Relaxed crystal structures

LiMnO4·3H2O (P63mc), relaxed in r2SCAN+rVV10:
{"group": "P6_3mc", "cell": {"a": 7.601, "c": 5.236}, "sites": [["Li", "2a", 0, 0, 0], ["Mn", "2b", "1/3", "2/3", 0.2406], ["O", "2b", "1/3", "2/3", 0.9378], ["O", "6c", 0.1233, 0.8767, 0.7491], ["O", "6c", 0.4481, 0.5519, 0.3411], ["H", "12d", 0.0663, 0.3357, 0.7629]]}

MnO(OH) (P21/c), relaxed in r2SCAN+rVV10:
{"group": "P2_1/c", "cell": {"a": 5.277, "b": 5.233, "c": 5.283, "beta": 114.31}, "sites": [["Mn", "4e", 0.7642, 0.012, 0.7542], ["O", "4e", 0.3746, 0.1256, 0.6287], ["O", "4e", 0.875, 0.1284, 0.1202], ["H", "4e", 0.2814, 0.0257, 0.731]]}

MnO(OH) (Cm), relaxed in r2SCAN+rVV10:
{"group": "Cm", "cell": {"a": 5.626, "b": 2.864, "c": 4.719, "beta": 106.6}, "sites": [["Mn", "2a", 0, 0, 0], ["O", "2a", 0.4207, 0, 0.2369], ["O", "2a", 0.5907, 0, 0.7896], ["H", "2a", 0.4937, 0, 0.4645]]}

MnO(OH) (Cm), relaxed in r2SCAN:
{"group": "Cm", "cell": {"a": 5.67, "b": 2.87, "c": 4.751, "beta": 106.91}, "sites": [["Mn", "2a", 0, 0, 0], ["O", "2a", 0.4226, 0, 0.2363], ["O", "2a", 0.5893, 0, 0.7918], ["H", "2a", 0.4937, 0, 0.4614]]}

Mn(OH)2 (P-3m1), relaxed in r2SCAN+rVV10:
{"group": "P-3m1", "cell": {"a": 3.3, "c": 4.587}, "sites": [["Mn", "1a", 0, 0, 0], ["O", "2d", "1/3", "2/3", 0.234], ["H", "2d", "1/3", "2/3", 0.4444]]}

MnO2 (P42/mnm), relaxed in r2SCAN+rVV10:
{"group": "P4_2/mnm", "cell": {"a": 4.373, "c": 2.855}, "sites": [["Mn", "2a", 0, 0, 0], ["O", "4f", 0.3049, 0.3049, 0]]}

Mn(OH)3 (P1), relaxed in r2SCAN+rVV10:
{"group": "P1", "cell": {"a": 4.945, "b": 5.02, "c": 5.152, "alpha": 68.14, "beta": 66.58, "gamma": 64.96}, "sites": [["Mn", "1a", 0, 0, 0], ["Mn", "1a", 0.4928, 0.5069, 0.4994], ["O", "1a", 0.0865, 0.7796, 0.7168], ["O", "1a", 0.2778, 0.5848, 0.2311], ["O", "1a", 0.3653, 0.1206, 0.7599], ["O", "1a", 0.6303, 0.8904, 0.2381], ["O", "1a", 0.7132, 0.4255, 0.7677], ["O", "1a", 0.9048, 0.2347, 0.2754], ["H", "1a", 0.0114, 0.9453, 0.556], ["H", "1a", 0.0517, 0.3388, 0.2338], ["H", "1a", 0.4461, 0.5138, 0.0599], ["H", "1a", 0.453, 0.0159, 0.6037], ["H", "1a", 0.5192, 0.9631, 0.0915], ["H", "1a", 0.8315, 0.5605, 0.7191]]}

Mn(OH)3 (P1), relaxed in r2SCAN+rVV10:
{"group": "P1", "cell": {"a": 4.978, "b": 5.02, "c": 5.229, "alpha": 66.2, "beta": 66.68, "gamma": 63.69}, "sites": [["Mn", "1a", 0, 0, 0], ["Mn", "1a", 0.495, 0.5055, 0.4989], ["O", "1a", 0.1103, 0.3692, 0.7611], ["O", "1a", 0.2142, 0.9145, 0.2749], ["O", "1a", 0.3865, 0.7458, 0.7924], ["O", "1a", 0.6063, 0.2564, 0.2128], ["O", "1a", 0.7776, 0.0862, 0.7264], ["O", "1a", 0.8785, 0.6336, 0.2424], ["H", "1a", 0.0315, 0.4813, 0.9061], ["H", "1a", 0.0461, 0.99, 0.4393], ["H", "1a", 0.4617, 0.1515, 0.2559], ["H", "1a", 0.4733, 0.57, 0.9477], ["H", "1a", 0.6607, 0.9491, 0.7806], ["H", "1a", 0.9887, 0.5461, 0.3922]]}

Ga(OH)3 (R3c), relaxed in r2SCAN+rVV10:
{"group": "R3c", "cell": {"a": 5.152, "c": 13.348}, "sites": [["Ga", "6a", 0, 0, 0], ["O", "18b", 0.0322, 0.3326, 0.0866], ["H", "18b", 0.8762, 0.2194, 0.136]]}

Li2Mn(OH)6 (R3), relaxed in r2SCAN+rVV10:
{"group": "R3", "cell": {"a": 5.156, "c": 13.507}, "sites": [["Mn", "3a", 0, 0, 0], ["Li", "3a", 0, 0, 0.4803], ["Li", "3a", 0, 0, 0.6793], ["O", "9b", 0.9968, 0.301, 0.0781], ["O", "9b", 0.9943, 0.6955, 0.9165], ["H", "9b", 0.8829, 0.2032, 0.1386], ["H", "9b", 0.0888, 0.6001, 0.9508]]}

Li2Mn(OH)6 (P31c), relaxed in r2SCAN+rVV10:
{"group": "P31c", "cell": {"a": 5.142, "c": 9.075}, "sites": [["Mn", "2a", 0, 0, 0], ["Li", "2b", "1/3", "2/3", 0.2207], ["Li", "2b", "1/3", "2/3", 0.5198], ["O", "6c", 0.306, 0.0058, 0.1165], ["O", "6c", 0.6977, 1.0026, 0.8759], ["H", "6c", 0.3115, 0.1117, 0.2079], ["H", "6c", 0.5074, 0.9083, 0.927]]}

MnO(OH)2 (Cm), relaxed in r2SCAN+rVV10:
{"group": "Cm", "cell": {"a": 4.885, "b": 8.651, "c": 5.139, "beta": 116.62}, "sites": [["Mn", "4b", 0, 0.3299, 0], ["O", "2a", 0.4741, 0, 0.2235], ["O", "4b", 0.9117, 0.188, 0.2143], ["O", "2a", 0.5298, 0, 0.7672], ["O", "4b", 0.0594, 0.175, 0.7679], ["H", "2a", 0.3023, 0, 0.2718], ["H", "4b", 0.9978, 0.1928, 0.5552], ["H", "2a", 0.7237, 0, 0.7549]]}

Li2Mn(OH)6 (P31c), relaxed in r2SCAN:
{"group": "P31c", "cell": {"a": 5.198, "c": 9.119}, "sites": [["Mn", "2b", "2/3", "1/3", 0], ["Li", "2b", "1/3", "2/3", 0.014], ["Li", "2a", 0, 0, 0.2109], ["O", "6c", 0.973, 0.3425, 0.1165], ["O", "6c", 0.3574, 0.3141, 0.8793], ["H", "6c", 0.9837, 0.4478, 0.2072], ["H", "6c", 0.1815, 0.2546, 0.938]]}

Li2Mn(OH)6 (P-3), relaxed in r2SCAN+rVV10:
{"group": "P-3", "cell": {"a": 5.187, "c": 4.508}, "sites": [["Mn", "1a", 0, 0, 0], ["Li", "2d", "1/3", "2/3", 0.0515], ["O", "6g", 0.3102, 0.0098, 0.2325], ["H", "6g", 0.3565, 0.1477, 0.3968]]}

Li2Mn(OH)6 (P1), relaxed in r2SCAN+rVV10:
{"group": "P1", "cell": {"a": 5.144, "b": 5.173, "c": 9.53, "alpha": 105.37, "beta": 73.5, "gamma": 120.32}, "sites": [["Mn", "1a", 0, 0, 0], ["Mn", "1a", 0.5066, 0.4938, 0.4998], ["Li", "1a", 0.7609, 0.2206, 0.7196], ["Li", "1a", 0.642, 0.3473, 0.0167], ["Li", "1a", 0.2532, 0.74, 0.2206], ["Li", "1a", 0.1983, 0.8563, 0.5161], ["O", "1a", 0.9583, 0.3437, 0.1101], ["O", "1a", 0.6575, 0.7394, 0.1212], ["O", "1a", 0.2616, 0.0479, 0.1198], ["O", "1a", 0.047, 0.6572, 0.8839], ["O", "1a", 0.359, 0.2476, 0.8707], ["O", "1a", 0.7431, 0.9493, 0.8734], ["O", "1a", 0.4635, 0.8268, 0.6193], ["O", "1a", 0.1661, 0.2261, 0.6201], ["O", "1a", 0.7791, 0.532, 0.6115], ["O", "1a", 0.5304, 0.1471, 0.3706], ["O", "1a", 0.8499, 0.7555, 0.3725], ["O", "1a", 0.2311, 0.449, 0.3851], ["H", "1a", 0.8021, 0.2779, 0.199], ["H", "1a", 0.7281, 0.7494, 0.2093], ["H", "1a", 0.2384, 0.1825, 0.2115], ["H", "1a", 0.0914, 0.5775, 0.9506], ["H", "1a", 0.4206, 0.4618, 0.8975], ["H", "1a", 0.5358, 0.8881, 0.9277], ["H", "1a", 0.32, 0.756, 0.7107], ["H", "1a", 0.2334, 0.2329, 0.7086], ["H", "1a", 0.7698, 0.6771, 0.701], ["H", "1a", 0.6736, 0.1, 0.3914], ["H", "1a", 0.9347, 0.9607, 0.4243], ["H", "1a", 0.0437, 0.4135, 0.457]]}
